Relaxed structures: I41/amd Sn(110) on Pnma Cr3C(010)

7 cells of Sn(110) on 4 of Cr3C(010), with [1-1-1] along [001]; the film is strained by +2.5% and −1.7% in the plane and −0.1% along its normal. The learned potential PET-MAD placed the film on the substrate, for up to three pairs of terminations. DFT then relaxed up to 6 Å on each side of the interface, with the rest of the substrate held and the rest of the film rigid, and the same atoms of each slab alone.

The interface (C32Cr96Sn42), relaxed in r2SCAN+rVV10:
170
Lattice="4.4699 0 0 0 20.7479 0 0 0 38.4" pbc="T T F"
C 2.045 0.692 7.4
Cr 2.881 2.507 7.375
C 0.187 3.287 7.399
Cr 3.821 5.1 7.371
C 2.045 5.879 7.4
Cr 2.881 7.694 7.375
C 0.187 8.474 7.399
Cr 3.821 10.287 7.371
C 2.045 11.066 7.4
Cr 2.881 12.881 7.375
C 0.187 13.661 7.399
Cr 3.821 15.474 7.371
C 2.045 16.253 7.4
Cr 2.881 18.068 7.375
C 0.187 18.848 7.399
Cr 3.821 20.661 7.371
Cr 0.685 1.655 8.389
Cr 1.547 4.248 8.388
Cr 0.685 6.843 8.389
Cr 1.547 9.435 8.388
Cr 0.685 12.029 8.389
Cr 1.547 14.622 8.388
Cr 0.685 17.216 8.389
Cr 1.547 19.809 8.388
Cr 2.948 0.909 9.268
Cr 3.759 3.505 9.27
Cr 2.948 6.096 9.268
Cr 3.759 8.692 9.27
Cr 2.948 11.283 9.268
Cr 3.759 13.879 9.27
Cr 2.948 16.47 9.268
Cr 3.759 19.066 9.27
Cr 0.708 0.158 10.468
C 4.179 1.926 10.504
Cr 1.528 2.753 10.467
C 2.529 4.521 10.506
Cr 0.708 5.345 10.468
C 4.179 7.113 10.504
Cr 1.528 7.94 10.467
C 2.529 9.708 10.506
Cr 0.708 10.532 10.468
C 4.179 12.3 10.504
Cr 1.528 13.127 10.467
C 2.529 14.895 10.506
Cr 0.708 15.719 10.468
C 4.179 17.487 10.504
Cr 1.528 18.314 10.467
C 2.529 20.082 10.506
Cr 2.949 0.904 11.774
Cr 3.756 3.497 11.774
Cr 2.949 6.091 11.774
Cr 3.756 8.684 11.774
Cr 2.949 11.278 11.774
Cr 3.756 13.871 11.774
Cr 2.949 16.465 11.774
Cr 3.756 19.058 11.774
Cr 0.714 1.69 12.5
Cr 1.521 4.283 12.5
Cr 0.714 6.877 12.5
Cr 1.521 9.47 12.5
Cr 0.714 12.064 12.5
Cr 1.521 14.657 12.5
Cr 0.714 17.251 12.5
Cr 1.521 19.844 12.5
C 1.917 0.654 13.776
Cr 2.924 2.464 13.776
C 0.318 3.247 13.776
Cr 3.781 5.058 13.776
C 1.917 5.841 13.776
Cr 2.924 7.651 13.776
C 0.318 8.434 13.776
Cr 3.781 10.245 13.776
C 1.917 11.028 13.776
Cr 2.924 12.838 13.776
C 0.318 13.621 13.776
Cr 3.781 15.432 13.776
C 1.917 16.215 13.776
Cr 2.924 18.025 13.776
C 0.318 18.808 13.776
Cr 3.781 20.619 13.776
Cr 1.518 4.28 15.047
Cr 0.716 6.877 15.034
Cr 1.519 9.466 15.036
Cr 0.712 12.052 15.034
Cr 1.522 14.648 15.028
Cr 0.718 17.255 15.042
Cr 0.715 1.685 15.06
Cr 1.522 19.847 15.057
Cr 2.945 0.926 15.848
Cr 3.761 3.514 15.83
Cr 2.947 6.106 15.802
Cr 3.757 8.703 15.806
Cr 2.943 11.287 15.804
Cr 3.763 13.871 15.787
Cr 2.946 16.465 15.788
Cr 3.757 19.075 15.819
C 4.154 7.132 17.026
C 2.557 9.733 17.05
C 4.135 12.313 17.041
Cr 1.541 13.124 17.035
C 2.56 14.874 17.017
Cr 0.707 15.716 17.024
C 4.141 17.483 17.029
Cr 0.711 0.173 17.131
C 4.125 1.968 17.105
Cr 1.532 2.774 17.107
C 2.555 4.544 17.054
Cr 0.703 5.364 17.052
Cr 1.532 7.962 17.057
Cr 0.693 10.549 17.06
Cr 1.522 18.323 17.09
C 2.587 20.107 17.095
Cr 2.84 6.141 18.303
Cr 3.855 8.704 18.307
Cr 2.827 11.304 18.332
Cr 3.894 13.879 18.3
Cr 2.863 16.412 18.265
Cr 3.782 19.002 18.334
Cr 2.908 0.931 18.377
Cr 3.856 3.578 18.361
Cr 0.499 6.748 18.991
Cr 1.693 9.296 19.004
Cr 0.53 11.894 18.992
Cr 1.771 14.483 18.995
Cr 0.5 17.047 18.974
Cr 1.577 19.782 19.003
Cr 0.682 1.723 19.053
Cr 1.766 4.252 19.063
Sn 2.488 17.697 20.601
Sn 2.518 7.344 20.728
Sn 4.027 9.972 20.701
Sn 4.233 15.117 20.704
Sn 4.003 20.373 20.652
Sn 2.733 2.338 20.779
Sn 4.228 4.901 20.8
Sn 2.583 12.603 20.753
Sn 0.55 1.973 22.935
Sn 1.853 19.924 22.887
Sn 1.565 10.21 22.956
Sn 0.251 13.037 23.024
Sn 3.311 16.484 23.18
Sn 2.137 7.239 23.702
Sn 4.359 5.214 23.776
Sn 1.494 15.022 24.898
Sn 0.342 18.245 24.941
Sn 2.199 3.449 25.022
Sn 4.092 9.198 25.049
Sn 3.485 0.449 25.085
Sn 2.838 12.065 25.089
Sn 1.257 0.056 27.032
Sn 4.45 3.02 27.032
Sn 3.173 5.984 27.032
Sn 1.896 8.948 27.032
Sn 0.619 11.912 27.032
Sn 3.811 14.876 27.032
Sn 2.534 17.84 27.032
Sn 2.862 1.54 29.189
Sn 1.585 4.504 29.189
Sn 0.307 7.468 29.189
Sn 3.5 10.432 29.189
Sn 2.223 13.396 29.189
Sn 0.946 16.36 29.189
Sn 4.139 19.324 29.189
Sn 0.627 1.534 31.151
Sn 3.82 4.498 31.151
Sn 2.543 7.462 31.151
Sn 1.266 10.426 31.151
Sn 4.458 13.39 31.151
Sn 3.181 16.354 31.151
Sn 1.904 19.318 31.151

The strained slab of I41/amd Sn(110) alone (Sn42), relaxed in r2SCAN+rVV10:
42
Lattice="4.4699 0 0 0 20.7479 0 0 0 24" pbc="T T F"
Sn 2.878 2.356 6.866
Sn 1.6 5.319 6.866
Sn 0.322 8.284 6.865
Sn 3.513 11.245 6.864
Sn 2.238 14.212 6.864
Sn 0.962 17.176 6.867
Sn 4.156 20.14 6.866
Sn 0.706 1.662 8.774
Sn 3.897 4.625 8.774
Sn 2.619 7.59 8.773
Sn 1.341 10.554 8.773
Sn 0.065 13.516 8.77
Sn 3.259 16.48 8.774
Sn 1.983 19.445 8.774
Sn 3.417 0.579 10.971
Sn 2.139 3.543 10.971
Sn 0.861 6.507 10.97
Sn 4.055 9.472 10.971
Sn 2.778 12.436 10.97
Sn 1.5 15.397 10.969
Sn 0.224 18.363 10.97
Sn 1.211 0.081 12.995
Sn 4.404 3.045 12.995
Sn 3.127 6.008 12.995
Sn 1.85 8.972 12.995
Sn 0.573 11.936 12.995
Sn 3.765 14.9 12.995
Sn 2.488 17.864 12.995
Sn 2.816 1.565 15.151
Sn 1.538 4.528 15.151
Sn 0.261 7.492 15.151
Sn 3.454 10.457 15.151
Sn 2.177 13.421 15.151
Sn 0.9 16.384 15.151
Sn 4.093 19.348 15.151
Sn 0.581 1.558 17.114
Sn 3.774 4.522 17.114
Sn 2.497 7.486 17.114
Sn 1.22 10.45 17.114
Sn 4.412 13.414 17.114
Sn 3.135 16.378 17.114
Sn 1.858 19.342 17.114

The interface (C32Cr96Sn42), relaxed in r2SCAN+rVV10:
170
Lattice="4.4699 0 0 0 20.7479 0 0 0 38.4" pbc="T T F"
Cr 0.607 1.56 7.24
Cr 1.627 4.159 7.238
Cr 0.607 6.747 7.24
Cr 1.627 9.346 7.238
Cr 0.607 11.933 7.24
Cr 1.627 14.533 7.238
Cr 0.607 17.12 7.24
Cr 1.627 19.72 7.238
Cr 2.929 2.429 8.143
Cr 3.774 5.018 8.143
Cr 2.929 7.616 8.143
Cr 3.774 10.205 8.143
Cr 2.929 12.803 8.143
Cr 3.774 15.392 8.143
Cr 2.929 17.99 8.143
Cr 3.774 20.579 8.143
C 2.006 0.665 8.253
C 0.232 3.258 8.251
C 2.006 5.852 8.253
C 0.232 8.445 8.251
C 2.006 11.039 8.253
C 0.232 13.632 8.251
C 2.006 16.226 8.253
C 0.232 18.819 8.251
Cr 0.675 1.634 9.455
Cr 1.555 4.229 9.459
Cr 0.675 6.821 9.455
Cr 1.555 9.416 9.459
Cr 0.675 12.007 9.455
Cr 1.555 14.603 9.459
Cr 0.675 17.195 9.455
Cr 1.555 19.79 9.459
Cr 2.907 0.919 10.225
Cr 3.799 3.512 10.225
Cr 2.907 6.106 10.225
Cr 3.799 8.699 10.225
Cr 2.907 11.293 10.225
Cr 3.799 13.886 10.225
Cr 2.907 16.48 10.225
Cr 3.799 19.073 10.225
Cr 0.688 0.158 11.508
C 4.151 1.942 11.484
Cr 1.546 2.751 11.51
C 2.557 4.535 11.486
Cr 0.688 5.345 11.508
C 4.151 7.129 11.484
Cr 1.546 7.938 11.51
C 2.557 9.722 11.486
Cr 0.688 10.532 11.508
C 4.151 12.316 11.484
Cr 1.546 13.125 11.51
C 2.557 14.909 11.486
Cr 0.688 15.719 11.508
C 4.151 17.503 11.484
Cr 1.546 18.312 11.51
C 2.557 20.096 11.486
Cr 2.949 0.904 12.774
Cr 3.756 3.497 12.774
Cr 2.949 6.091 12.774
Cr 3.756 8.684 12.774
Cr 2.949 11.278 12.774
Cr 3.756 13.871 12.774
Cr 2.949 16.465 12.774
Cr 3.756 19.058 12.774
Cr 0.714 1.69 13.5
Cr 1.521 4.283 13.5
Cr 0.714 6.877 13.5
Cr 1.521 9.47 13.5
Cr 0.714 12.064 13.5
Cr 1.521 14.657 13.5
Cr 0.714 17.251 13.5
Cr 1.521 19.844 13.5
C 1.915 0.652 14.775
Cr 2.921 2.462 14.767
C 0.322 3.247 14.778
Cr 3.782 5.055 14.777
C 1.907 5.84 14.784
Cr 2.919 7.64 14.771
C 0.319 8.432 14.774
Cr 3.776 10.239 14.762
C 1.908 11.031 14.778
Cr 2.92 12.834 14.762
C 0.317 13.623 14.772
Cr 3.788 15.426 14.761
C 1.918 16.213 14.766
Cr 2.923 18.019 14.764
C 0.324 18.808 14.768
Cr 3.782 20.612 14.768
Cr 0.717 1.686 16.063
Cr 1.52 4.276 16.073
Cr 0.713 6.888 16.092
Cr 1.505 9.477 16.063
Cr 0.705 12.075 16.063
Cr 1.526 14.653 16.058
Cr 0.714 17.247 16.052
Cr 1.52 19.84 16.072
Cr 2.933 0.907 16.779
Cr 3.765 3.51 16.785
Cr 2.939 6.099 16.797
Cr 3.734 8.692 16.762
Cr 2.944 11.323 16.762
Cr 3.758 13.902 16.772
Cr 2.922 16.467 16.759
Cr 3.782 19.065 16.762
C 2.477 9.724 17.929
C 4.186 17.469 17.933
C 4.199 1.879 17.951
C 2.487 4.481 18.004
C 4.151 7.144 18.049
C 4.165 12.356 18.028
C 2.523 14.914 18.021
C 2.551 20.055 17.968
Cr 1.502 2.748 18.113
Cr 0.717 5.383 18.128
Cr 0.699 10.584 18.089
Cr 1.541 13.149 18.101
Cr 0.667 15.697 18.092
Cr 0.744 0.142 18.187
Cr 1.48 7.969 18.163
Cr 1.532 18.292 18.163
Cr 3.01 0.859 19.213
Cr 3.728 3.386 19.169
Cr 2.954 6.033 19.186
Cr 3.653 8.748 19.193
Cr 2.966 11.23 19.169
Cr 2.826 16.541 19.154
Cr 3.82 19.016 19.191
Cr 3.775 13.924 19.272
Sn 0.532 16.715 20.615
Sn 1.588 19.703 20.605
Sn 1.153 2.033 20.713
Sn 1.198 9.731 20.651
Sn 1.442 12.841 20.748
Sn 0.691 5.083 20.792
Sn 3.164 7.395 21.491
Sn 3.525 14.392 22.143
Sn 2.674 4.545 23.026
Sn 3.877 1.734 23.079
Sn 4.256 11.264 23.127
Sn 1.783 16.625 23.252
Sn 0.641 19.612 23.313
Sn 0.929 8.131 23.366
Sn 0.387 14.882 25.136
Sn 2.332 0.223 25.218
Sn 1.03 3.16 25.178
Sn 4.246 6.034 25.217
Sn 2.965 9.215 25.193
Sn 1.72 12.077 25.162
Sn 3.643 17.891 25.16
Sn 0.082 0.34 27.202
Sn 3.275 3.304 27.202
Sn 1.998 6.268 27.202
Sn 0.721 9.232 27.202
Sn 3.914 12.196 27.202
Sn 2.636 15.16 27.202
Sn 1.359 18.124 27.202
Sn 1.687 1.824 29.359
Sn 0.41 4.788 29.359
Sn 3.602 7.752 29.359
Sn 2.325 10.716 29.359
Sn 1.048 13.68 29.359
Sn 4.241 16.644 29.359
Sn 2.964 19.608 29.359
Sn 3.922 1.818 31.322
Sn 2.645 4.782 31.322
Sn 1.368 7.746 31.322
Sn 0.091 10.71 31.322
Sn 3.284 13.674 31.322
Sn 2.006 16.638 31.322
Sn 0.729 19.602 31.322
